Relaxed point defects in CaTiO3 (Pnma)

Each is one defect in a periodic cell, named by the atoms that it adds and removes. Nearby atoms may have rearranged, and its site needn't be the most stable one. Unless it was free, the lattice is the bulk crystal's, which may come from another functional.

Mn in place of one Ti atom (Ca16MnO48Ti15, charge -1, atomic moments summing to 3.9 μB), loosely relaxed in r2SCAN:
80
Lattice="0 0 10.7247 -5.4507 -7.6239 5.3623 5.4507 -7.6239 5.3623" pbc="T T T"
Ca -0.238 -1.901 2.715
O 1.14 -3.498 3.796
O -1.583 -3.499 4.244
O -0.113 -5.72 4.932
Ca -2.51 -5.721 5.413
Ca 2.999 -5.748 5.422
Ti 0.005 -3.817 5.361
Ti 0.001 -0.001 5.361
O 0.112 -1.909 5.783
O -3.904 -7.33 6.456
O 1.563 -7.303 6.496
O 1.587 -4.135 6.474
O -1.166 -7.304 6.904
O -1.138 -4.129 6.924
O 4.268 -7.284 6.98
O -2.627 -9.532 7.61
O 2.826 -9.53 7.625
Ti -2.743 -7.631 8.027
Ti 2.751 -7.617 8.033
Ca 0.238 -5.731 8.012
Ti -2.724 -3.813 8.042
Ti 2.726 -3.813 8.043
Ca -0.233 -9.52 8.103
Ca -0.224 -1.897 8.102
O -2.848 -5.722 8.44
O 2.613 -5.705 8.475
O 1.152 -11.107 9.152
O -4.317 -7.939 9.155
O 1.136 -7.928 9.173
O 1.14 -3.51 9.159
O -1.588 -11.098 9.593
O -1.595 -7.928 9.578
O 3.86 -7.94 9.629
O -1.589 -3.53 9.604
O -0.095 -13.274 10.287
O -0.098 -5.733 10.315
Ti 0 -11.458 10.71
Ca -2.953 -9.522 10.677
Ca 2.476 -9.529 10.683
Ti 0.001 -7.625 10.724
Ti 0.002 -3.792 10.737
Mn 0.001 -0.001 10.724
Ca -2.473 -5.722 10.764
Ca 2.954 -5.728 10.771
O 0.101 -9.517 11.131
O 0.097 -1.976 11.16
O 1.591 -11.719 11.843
O -3.859 -7.309 11.819
O 1.598 -7.322 11.869
O 1.59 -4.151 11.855
O -1.138 -11.739 12.289
O -1.133 -7.323 12.274
O 4.319 -7.311 12.292
O -1.15 -4.143 12.295
O -2.61 -9.545 12.972
O 2.85 -9.528 13.008
Ca 0.227 -13.353 13.344
Ca 0.236 -5.73 13.343
Ca -0.236 -9.518 13.435
Ti -2.749 -7.634 13.414
Ti 2.745 -7.617 13.42
Ti -2.724 -3.813 13.405
Ti 2.727 -3.813 13.404
O -2.824 -5.72 13.822
O 2.629 -5.718 13.837
O 1.141 -11.121 14.523
O -4.266 -7.965 14.467
O 1.167 -7.946 14.543
O -1.584 -11.115 14.973
O -1.561 -7.946 14.951
O 3.906 -7.92 14.991
O -0.11 -13.341 15.664
Ca -2.996 -9.502 16.025
Ca 2.511 -9.528 16.035
Ti -0.002 -11.432 16.087
Ti 0.001 -7.625 16.086
O 0.115 -9.53 16.514
O 1.586 -11.752 17.202
O -1.138 -11.752 17.651
Ca 0.239 -13.348 18.732

Mn in place of one Ti atom (Ca16MnO48Ti15, charge -3, atomic moments summing to 1.9 μB), relaxed in r2SCAN:
80
Lattice="0 0 10.7247 -5.4507 -7.6239 5.3623 5.4507 -7.6239 5.3623" pbc="T T T"
Ca -0.239 -1.896 2.681
O 1.127 -3.484 3.784
O -1.601 -3.485 4.263
O -0.127 -5.719 4.925
Ca 3.023 -5.762 5.402
Ca -2.494 -5.732 5.417
Ti 0.002 -3.813 5.367
Ti 0.001 0 5.361
O 0.12 -1.906 5.812
O -3.866 -7.357 6.479
O 1.589 -7.296 6.469
O 1.61 -4.151 6.453
O -1.138 -7.301 6.931
O 4.324 -7.349 6.921
O -1.122 -4.138 6.945
O -2.602 -9.541 7.628
O 2.817 -9.537 7.617
Ti -2.747 -7.626 8.015
Ti 2.759 -7.625 8.026
Ca 0.267 -5.728 8.012
Ti -2.724 -3.813 8.042
Ti 2.726 -3.813 8.042
Ca -0.242 -9.52 8.098
Ca -0.24 -1.885 8.132
O -2.848 -5.721 8.453
O 2.655 -5.722 8.464
O 1.117 -11.142 9.135
O 1.133 -7.928 9.146
O 1.121 -3.522 9.131
O -4.317 -7.954 9.158
O -1.596 -11.148 9.623
O 3.863 -7.956 9.614
O -1.595 -7.935 9.615
O -1.615 -3.525 9.624
O -0.111 -5.721 10.311
O -0.071 -13.348 10.362
Ti 0.009 -11.467 10.719
Ca -2.968 -9.533 10.664
Ca 2.465 -9.522 10.686
Ti 0.002 -7.625 10.724
Ti -0.007 -3.782 10.728
Mn 0.001 -0.001 10.723
Ca -2.465 -5.728 10.762
Ca 2.971 -5.717 10.783
O 0.113 -9.529 11.136
O 0.073 -1.901 11.084
O 1.617 -11.726 11.824
O -3.861 -7.294 11.833
O 1.598 -7.314 11.833
O 1.598 -4.103 11.824
O -1.119 -11.729 12.316
O -1.13 -7.322 12.3
O 4.319 -7.297 12.29
O -1.116 -4.108 12.312
O -2.653 -9.528 12.983
O 2.851 -9.529 12.994
Ca 0.242 -13.366 13.315
Ca 0.244 -5.73 13.35
Ca -0.264 -9.521 13.434
Ti -2.756 -7.624 13.421
Ti 2.749 -7.624 13.432
Ti -2.724 -3.813 13.405
Ti 2.726 -3.813 13.405
O -2.814 -5.713 13.83
O 2.605 -5.709 13.819
O 1.124 -11.112 14.503
O -4.321 -7.901 14.525
O 1.14 -7.948 14.516
O -1.608 -11.098 14.994
O -1.588 -7.954 14.978
O 3.869 -7.892 14.968
O -0.118 -13.343 15.634
Ca -3.021 -9.489 16.045
Ca 2.496 -9.517 16.029
Ti 0.001 -11.437 16.08
Ti 0.001 -7.625 16.086
O 0.129 -9.531 16.521
O 1.602 -11.764 17.184
O -1.124 -11.766 17.664
Ca 0.242 -13.354 18.765

Mn in place of one Ti atom (Ca16MnO48Ti15, charge -2, atomic moments summing to 4.8 μB), loosely relaxed in r2SCAN:
80
Lattice="0 0 10.7247 -5.4507 -7.6239 5.3623 5.4507 -7.6239 5.3623" pbc="T T T"
Ca -0.247 -1.898 2.73
O 1.137 -3.492 3.793
O -1.582 -3.495 4.249
O -0.106 -5.715 4.925
Ca 3.009 -5.754 5.41
Ca -2.474 -5.712 5.407
Ti 0.016 -3.818 5.362
Ti 0.001 -0.001 5.361
O 0.122 -1.91 5.786
O -3.764 -7.267 6.513
O 1.587 -7.31 6.471
O 1.592 -4.141 6.469
O -1.1 -7.306 6.934
O -1.131 -4.134 6.924
O 4.275 -7.253 7.024
O -2.614 -9.532 7.62
O 2.831 -9.531 7.624
Ti -2.743 -7.617 8.011
Ti 2.759 -7.613 8.023
Ca 0.242 -5.732 8.029
Ti -2.724 -3.813 8.042
Ti 2.726 -3.813 8.043
Ca -0.244 -9.504 8.117
Ca -0.257 -1.902 8.101
O -2.815 -5.7 8.494
O 2.595 -5.698 8.488
O 1.153 -11.102 9.147
O -4.314 -7.935 9.159
O 1.135 -7.925 9.164
O 1.139 -3.493 9.153
O -1.6 -11.095 9.596
O -1.574 -7.93 9.607
O 3.859 -7.947 9.637
O -1.586 -3.493 9.602
O -0.125 -13.261 10.236
O -0.096 -5.721 10.322
Ti 0.001 -11.475 10.712
Ca -2.941 -9.508 10.67
Ca 2.454 -9.522 10.661
Ti 0.001 -7.625 10.724
Ti 0.001 -3.775 10.734
Mn 0.001 -0.001 10.724
Ca -2.451 -5.728 10.786
Ca 2.943 -5.741 10.777
O 0.098 -9.529 11.125
O 0.127 -1.989 11.211
O 1.588 -11.756 11.845
O -3.857 -7.303 11.811
O 1.576 -7.321 11.84
O 1.602 -4.154 11.851
O -1.137 -11.757 12.294
O -1.133 -7.325 12.283
O 4.316 -7.315 12.288
O -1.152 -4.148 12.3
O -2.593 -9.552 12.959
O 2.817 -9.55 12.953
Ca 0.26 -13.349 13.345
Ca 0.246 -5.747 13.33
Ca -0.24 -9.517 13.419
Ti -2.757 -7.637 13.424
Ti 2.745 -7.633 13.436
Ti -2.724 -3.813 13.405
Ti 2.727 -3.813 13.404
O -2.83 -5.719 13.823
O 2.615 -5.718 13.827
O -4.273 -7.996 14.424
O 1.133 -11.116 14.523
O 1.102 -7.943 14.513
O 3.767 -7.982 14.934
O -1.59 -11.109 14.978
O -1.585 -7.94 14.976
O -0.12 -13.339 15.661
Ca -3.007 -9.496 16.037
Ca 2.477 -9.537 16.041
Ti -0.014 -11.432 16.085
Ti 0.001 -7.625 16.086
O 0.108 -9.534 16.522
O 1.585 -11.755 17.197
O -1.134 -11.758 17.653
Ca 0.249 -13.351 18.717

Mn in place of one Ti atom (Ca16MnO48Ti15, charge +2, atomic moments summing to 1.1 μB), loosely relaxed in r2SCAN:
80
Lattice="0 0 10.7247 -5.4507 -7.6239 5.3623 5.4507 -7.6239 5.3623" pbc="T T T"
Ca -0.211 -1.906 2.701
O 1.157 -3.519 3.809
O -1.563 -3.516 4.221
O -0.105 -5.717 4.987
Ca -2.512 -5.724 5.399
Ca 2.98 -5.742 5.422
Ti -0.003 -3.806 5.364
Ti 0.002 -0.001 5.353
O 0.098 -1.9 5.766
O -3.955 -7.309 6.433
O 1.582 -7.333 6.488
O 1.585 -4.108 6.484
O 4.333 -7.373 6.828
O -1.168 -7.334 6.916
O -1.151 -4.088 6.92
O -2.671 -9.517 7.604
O 2.836 -9.526 7.628
Ti -2.726 -11.425 8.048
Ca 0.228 -5.703 7.966
Ca -0.217 -9.555 8.065
Ti 2.681 -7.653 8.078
Ti -2.696 -7.631 8.095
Ca -0.204 -1.908 8.104
O -2.828 -5.727 8.414
O 2.673 -5.734 8.408
O 1.16 -11.134 9.168
O -4.299 -7.915 9.164
O 1.15 -7.931 9.157
O 1.157 -3.534 9.168
O -1.561 -11.122 9.577
O -1.592 -7.938 9.6
O 3.882 -7.925 9.573
O -1.572 -3.492 9.6
O -0.116 -5.719 10.289
O -0.085 -13.36 10.351
Ti 0.015 -11.46 10.716
Ca -2.954 -9.56 10.707
Ca 2.533 -9.558 10.695
Ti 0.001 -3.879 10.7
Mn 0.019 -0.029 10.74
Ti 0.007 -7.652 10.756
Ca -2.529 -5.704 10.763
Ca 2.962 -5.684 10.753
O 0.111 -9.51 11.132
O 0.093 -1.828 11.088
O 1.587 -11.712 11.848
O 1.585 -7.302 11.844
O -3.884 -7.33 11.871
O 1.554 -4.095 11.851
O -1.142 -11.703 12.268
O -1.15 -7.314 12.282
O 4.29 -7.318 12.26
O -1.143 -4.102 12.264
O -2.651 -9.515 13.035
O 2.829 -9.507 13.04
Ca 0.207 -13.343 13.344
Ti -2.716 -11.439 13.401
Ti 2.728 -11.427 13.409
Ti -2.711 -7.607 13.389
Ti 2.729 -7.599 13.379
Ca 0.211 -5.695 13.389
Ti -2.721 -3.815 13.397
Ca -0.22 -9.549 13.465
O -2.823 -5.717 13.803
O 2.642 -5.71 13.812
O 1.156 -11.153 14.526
O 1.161 -7.905 14.528
O -4.331 -7.896 14.6
O -1.57 -11.146 14.956
O -1.584 -7.911 14.961
O 3.948 -7.884 14.982
O -0.091 -13.346 15.681
Ca -2.963 -9.53 16.005
Ca 2.517 -9.5 16.038
Ti 0.012 -11.436 16.088
Ti 0 -7.626 16.076
O 0.11 -9.526 16.467
O 1.572 -11.735 17.219
O -1.156 -11.721 17.638
Ca 0.21 -13.357 18.754

Mn in place of one Ti atom (Ca40MnO120Ti39, charge +3), relaxed in r2SCAN:
200
Lattice="5.4507 7.6239 -10.7247 5.4507 -7.6239 -10.7247 -10.9014 7.6239 -5.3623" pbc="T T T"
O 2.794 5.734 -24.55
Ca -0.217 5.703 -24.076
O 1.119 7.342 -23.051
O 1.145 4.104 -22.997
O 3.872 4.125 -22.588
O -1.569 7.325 -22.614
O 5.35 1.903 -21.853
Ca 2.494 5.694 -21.466
Ca 8.391 1.916 -21.401
Ti -0.006 3.808 -21.444
Ti 5.451 3.81 -21.447
Ti -0.003 7.631 -21.443
Ca -2.51 9.541 -21.418
O 0.084 5.72 -21.057
O 7.067 0.283 -20.349
O 1.574 3.517 -20.321
O 7.025 3.514 -20.326
O 1.581 7.911 -20.342
O 9.836 0.268 -20.01
O -1.158 3.501 -19.884
O 4.298 3.514 -19.902
O -1.161 7.923 -19.903
O -2.641 5.714 -19.151
O 2.83 5.719 -19.157
Ca 0.248 1.921 -18.807
Ca 5.658 1.923 -18.813
Ti -2.729 3.812 -18.768
Ti 2.727 3.811 -18.765
Ti -2.742 7.631 -18.775
Ca 0.219 9.533 -18.816
Ti -2.72 11.434 -18.77
Ti 8.101 -0.032 -18.728
Ca -0.224 5.713 -18.729
O 2.636 1.904 -18.365
O 8.107 1.883 -18.4
O -2.843 9.535 -18.351
O -2.86 1.895 -18.334
O 6.595 -0.32 -17.667
O 1.134 -0.297 -17.643
O -4.319 4.083 -17.633
O 1.149 4.113 -17.639
O 6.609 4.089 -17.648
O -4.313 7.314 -17.639
O 1.144 7.324 -17.646
O -4.307 11.782 -17.624
O 3.868 -0.307 -17.208
O -1.579 4.105 -17.208
O 3.879 4.106 -17.213
O -1.578 7.328 -17.215
O -0.082 1.908 -16.481
O 5.358 1.895 -16.486
O -0.096 9.526 -16.485
Ca 2.502 -1.918 -16.127
Ca 7.966 -1.911 -16.113
Mn -5.446 0.007 -16.082
Ti 0.011 0 -16.082
Ti 5.416 -0.004 -16.057
Ti -0.002 3.818 -16.092
Ti 5.443 3.806 -16.08
Ti -5.447 3.86 -16.062
Ca -2.931 5.721 -16.145
Ca 2.501 5.709 -16.137
Ti -0.023 7.619 -16.116
Ca -2.471 1.906 -16.034
Ca 2.936 1.91 -16.043
Ca -2.496 9.551 -16.032
O 5.558 -1.905 -15.69
O -5.345 5.7 -15.66
O 0.099 5.725 -15.681
O 5.557 5.712 -15.696
O -5.37 13.46 -15.709
O 7.031 -4.112 -14.96
O -3.975 0.287 -15.05
O 7.029 0.299 -14.968
O -3.889 3.458 -14.971
O 1.586 3.526 -14.953
O 7.026 3.512 -14.951
O -3.874 7.93 -14.973
O 1.601 7.932 -14.961
O -3.89 11.183 -14.971
O 1.569 0.301 -14.947
O -1.184 0.308 -14.539
O 4.301 0.292 -14.529
O -1.151 3.512 -14.532
O 4.306 3.514 -14.529
O -1.142 7.924 -14.532
O -1.155 11.144 -14.532
O 2.83 -1.912 -13.792
O -2.646 5.712 -13.821
O 2.844 5.729 -13.787
Ca 0.225 1.909 -13.454
Ca 5.669 1.904 -13.476
Ti 2.692 7.632 -13.465
Ca 0.215 9.544 -13.451
Ti 2.727 -3.817 -13.415
Ca -0.213 -1.926 -13.361
Ca 5.232 -1.922 -13.371
Ti 2.712 -0.005 -13.382
Ca -5.229 1.903 -13.429
Ti -2.717 3.812 -13.403
Ti 2.717 3.811 -13.408
Ca -0.224 5.715 -13.358
Ca 5.23 5.726 -13.373
Ti -2.714 7.627 -13.426
Ca -5.232 9.544 -13.44
Ti -2.727 11.44 -13.399
Ti -2.682 -0.012 -13.335
Ca -5.669 5.72 -13.33
O -2.844 1.891 -13.023
O 2.644 1.908 -12.99
O -2.83 9.534 -13.02
O 1.156 -3.522 -12.278
O 1.141 -0.304 -12.281
O -4.307 4.104 -12.284
O 1.15 4.109 -12.281
O -4.301 7.331 -12.28
O 1.183 7.314 -12.272
O -7.025 4.109 -11.862
O -1.587 4.094 -11.859
O -1.569 7.319 -11.864
O -7.031 11.734 -11.851
O 3.891 -3.56 -11.841
O -1.602 -0.314 -11.846
O 3.875 -0.309 -11.836
O 3.886 4.155 -11.841
O -7.029 7.32 -11.843
O 3.972 7.338 -11.775
O 5.37 -5.843 -11.108
O -5.558 1.909 -11.113
O -0.099 1.896 -11.131
O 5.347 1.922 -11.147
O -5.56 9.526 -11.121
Ca 2.497 -1.93 -10.779
Ca -2.937 5.711 -10.769
Ca 2.479 5.722 -10.778
Ti 0.03 0.005 -10.689
Ti 5.451 0.004 -10.725
Ca -2.498 1.916 -10.671
Ca 2.934 1.904 -10.666
Ti -5.444 3.816 -10.728
Ti 0.005 3.805 -10.719
Ti 5.445 3.773 -10.747
Ti -5.418 7.627 -10.748
Ti -0.01 7.621 -10.729
Ca -7.967 9.531 -10.695
Ca -2.502 9.539 -10.684
O 0.097 -1.904 -10.325
O -5.358 5.726 -10.326
O 0.083 5.713 -10.331
O 1.581 0.295 -9.598
O -3.879 3.515 -9.599
O 1.578 3.514 -9.602
O -3.87 7.929 -9.602
O 4.305 -4.169 -9.192
O -1.142 0.299 -9.166
O 4.314 0.307 -9.17
O -6.609 3.532 -9.163
O -1.15 3.509 -9.172
O 4.319 3.538 -9.177
O -1.135 7.919 -9.168
O -6.598 7.939 -9.144
O 2.846 -1.914 -8.462
O 2.861 5.726 -8.479
O -8.107 5.737 -8.41
O -2.637 5.718 -8.446
Ca 0.224 1.91 -8.081
Ti -8.109 7.651 -8.078
Ti 2.718 -3.813 -8.04
Ca -0.22 -1.914 -7.994
Ti -2.725 -0.001 -8.044
Ti 2.744 -0.01 -8.033
Ti -2.728 3.81 -8.046
Ti 2.728 3.809 -8.042
Ca -5.661 5.701 -7.999
Ca -0.25 5.699 -8.004
Ti -2.725 7.622 -8.042
O -2.831 1.903 -7.655
O 2.64 1.907 -7.658
O 1.161 -0.304 -6.91
O -4.299 4.108 -6.911
O 1.158 4.121 -6.927
O -9.831 7.352 -6.808
O -1.579 -0.29 -6.474
O -7.026 4.108 -6.484
O -1.574 4.105 -6.491
O -7.066 7.34 -6.463
O -0.083 1.902 -5.756
Ca 2.51 -1.921 -5.393
Ti 0.003 -0.01 -5.37
Ti -5.452 3.812 -5.365
Ti 0.005 3.813 -5.367
Ca -8.395 5.706 -5.414
Ca -2.495 1.923 -5.342
O -5.351 5.719 -4.958
O 1.568 0.296 -4.199
O -3.871 3.498 -4.225
O -1.124 0.283 -3.77
O -1.145 3.517 -3.814
Ca 0.216 1.916 -2.738
O -2.796 1.89 -2.265

Mn in place of one Ti atom (Ca40MnO120Ti39, charge +1, atomic moments summing to 2 μB), relaxed in r2SCAN:
200
Lattice="5.4507 7.6239 -10.7247 5.4507 -7.6239 -10.7247 -10.9014 7.6239 -5.3623" pbc="T T T"
O 2.814 5.723 -24.55
Ca -0.222 5.727 -24.101
O 1.143 4.12 -23.006
O 1.142 7.319 -23.01
O 3.87 4.123 -22.578
O -1.57 7.322 -22.593
Ca 2.494 5.712 -21.484
Ca 8.434 1.881 -21.386
Ti -0.003 3.815 -21.448
Ti 5.456 3.806 -21.447
Ti 0.001 7.627 -21.446
Ca -2.502 9.534 -21.412
O 0.093 5.72 -21.04
O 7.033 0.299 -20.328
O 1.579 3.512 -20.326
O 7.035 3.501 -20.332
O 1.579 7.925 -20.328
O 9.786 0.285 -19.944
O -1.147 3.509 -19.888
O 4.306 3.509 -19.893
O -1.152 7.929 -19.895
O -2.635 5.719 -19.164
O 2.825 5.718 -19.17
Ti 8.164 -0.014 -18.766
Ca 0.229 1.908 -18.813
Ca 5.679 1.908 -18.814
Ti -2.726 3.811 -18.77
Ti 2.724 3.812 -18.765
Ti -2.727 7.629 -18.768
Ca 0.226 9.532 -18.813
Ti -2.725 11.436 -18.766
Ca -0.227 5.718 -18.72
O -2.825 1.907 -18.357
O 2.625 1.905 -18.362
O 8.099 1.899 -18.382
O -2.828 9.531 -18.353
O 6.607 -0.304 -17.654
O 1.144 -0.303 -17.641
O -4.312 4.095 -17.639
O 1.145 4.116 -17.642
O 6.599 4.106 -17.647
O -4.31 7.32 -17.642
O 1.147 7.323 -17.64
O -4.311 11.74 -17.643
O 3.873 -0.304 -17.21
O -1.579 4.118 -17.209
O 3.872 4.115 -17.208
O -1.577 7.324 -17.209
O -0.095 1.907 -16.488
O 5.354 1.903 -16.493
O -0.099 9.531 -16.488
Ca 2.503 -1.909 -16.13
Ca 7.956 -1.904 -16.128
Mn -5.449 0.003 -16.084
Ti 0.004 0 -16.083
Ti 5.446 0 -16.081
Ti -5.448 3.83 -16.07
Ti -0.007 3.814 -16.09
Ti 5.449 3.813 -16.082
Ca -2.944 5.721 -16.14
Ca 2.501 5.717 -16.128
Ti -0.005 7.624 -16.091
Ca -2.503 1.89 -16.039
Ca 2.952 1.909 -16.042
Ca -2.497 9.544 -16.034
O 0.109 -1.904 -15.673
O 5.556 -1.905 -15.684
O -5.345 5.706 -15.676
O 0.101 5.722 -15.676
O 5.552 5.717 -15.677
O -5.376 13.411 -15.712
O 7.032 -4.114 -14.963
O -3.929 0.28 -15.007
O 1.578 0.308 -14.954
O 7.031 0.306 -14.964
O -3.876 3.487 -14.968
O 1.583 3.518 -14.959
O 7.032 3.507 -14.961
O -3.873 7.93 -14.969
O 1.59 7.931 -14.951
O -3.885 11.168 -14.969
O -1.168 0.308 -14.539
O 4.306 0.301 -14.53
O -1.148 3.509 -14.527
O 4.304 3.505 -14.528
O -1.146 7.928 -14.527
O -1.149 11.134 -14.526
O 2.837 -1.91 -13.8
O -2.635 5.714 -13.82
O 2.841 5.726 -13.793
Ca -5.236 1.886 -13.465
Ca 0.227 1.904 -13.454
Ca 5.679 1.907 -13.459
Ca 0.228 9.533 -13.453
Ti 2.725 -3.816 -13.41
Ca -0.226 -1.911 -13.357
Ca 5.233 -1.914 -13.364
Ti -2.722 -0.01 -13.385
Ti 2.727 0.001 -13.398
Ti -2.722 3.81 -13.399
Ti 2.722 3.814 -13.41
Ca -0.226 5.72 -13.356
Ti -2.728 7.623 -13.41
Ti 2.727 7.633 -13.417
Ca -5.233 9.538 -13.445
Ti -2.726 11.44 -13.4
Ca -5.68 5.719 -13.348
Ca 5.235 5.738 -13.342
O -2.842 1.896 -13.017
O 2.634 1.909 -12.99
O -2.836 9.534 -13.009
O 1.149 -3.51 -12.283
O 1.144 -0.305 -12.283
O -4.305 4.117 -12.283
O 1.147 4.114 -12.283
O -4.306 7.323 -12.28
O 1.167 7.316 -12.271
O -1.592 -0.308 -11.86
O -1.585 4.104 -11.85
O -1.577 7.315 -11.856
O 3.885 -3.544 -11.841
O 3.873 -0.307 -11.84
O -7.032 4.118 -11.849
O 3.875 4.132 -11.842
O -7.031 7.318 -11.846
O 3.926 7.342 -11.811
O -7.032 11.739 -11.847
O 5.373 -5.791 -11.101
O -5.553 1.907 -11.132
O -0.102 1.901 -11.135
O 5.346 1.916 -11.132
O -5.556 9.529 -11.126
O -0.11 9.528 -11.137
Ca 2.497 -1.92 -10.776
Ca -2.953 5.714 -10.768
Ca 2.505 5.734 -10.771
Ti 0.009 0.001 -10.716
Ti 5.451 0.003 -10.724
Ca -2.5 1.909 -10.681
Ca 2.946 1.905 -10.671
Ti -5.45 3.811 -10.727
Ti 0.008 3.81 -10.72
Ti 5.447 3.801 -10.738
Ti -5.448 7.624 -10.726
Ti -0.004 7.623 -10.727
Ca -7.956 9.528 -10.68
Ca -2.503 9.533 -10.679
O 0.1 -1.906 -10.321
O -5.354 5.72 -10.318
O 0.095 5.716 -10.321
O 1.577 0.301 -9.602
O -3.873 3.509 -9.602
O 1.579 3.505 -9.601
O -3.873 7.928 -9.599
O 4.309 -4.117 -9.168
O -1.146 0.301 -9.17
O 4.31 0.304 -9.167
O -6.599 3.517 -9.163
O -1.145 3.508 -9.169
O 4.311 3.529 -9.171
O -6.607 7.926 -9.157
O -1.143 7.927 -9.168
O 2.828 -1.907 -8.458
O 2.826 5.717 -8.454
O -8.099 5.725 -8.428
O -2.625 5.718 -8.449
Ca 0.226 1.906 -8.09
Ti 2.723 -3.811 -8.043
Ca -0.227 -1.909 -7.996
Ti -2.725 0 -8.042
Ti 2.728 -0.004 -8.04
Ti -2.725 3.812 -8.044
Ti 2.726 3.813 -8.039
Ca -5.681 5.717 -7.996
Ca -0.231 5.715 -7.997
Ti -8.169 7.637 -8.041
Ti -2.725 7.624 -8.043
O -2.825 1.905 -7.64
O 2.634 1.905 -7.644
O 1.151 -0.306 -6.916
O -4.306 4.115 -6.917
O 1.147 4.116 -6.922
O -9.783 7.34 -6.87
O -1.579 -0.302 -6.483
O -7.035 4.123 -6.478
O -1.579 4.112 -6.484
O -7.032 7.325 -6.482
O -0.093 1.904 -5.77
Ca 2.501 -1.909 -5.397
Ti 0 -0.003 -5.363
Ti -5.456 3.817 -5.363
Ti 0.003 3.808 -5.362
Ca -8.435 5.744 -5.422
Ca -2.495 1.91 -5.324
O 1.571 0.302 -4.219
O -3.87 3.502 -4.232
O -1.144 0.306 -3.802
O -1.143 3.505 -3.804
Ca 0.221 1.898 -2.71
O -2.815 1.902 -2.26
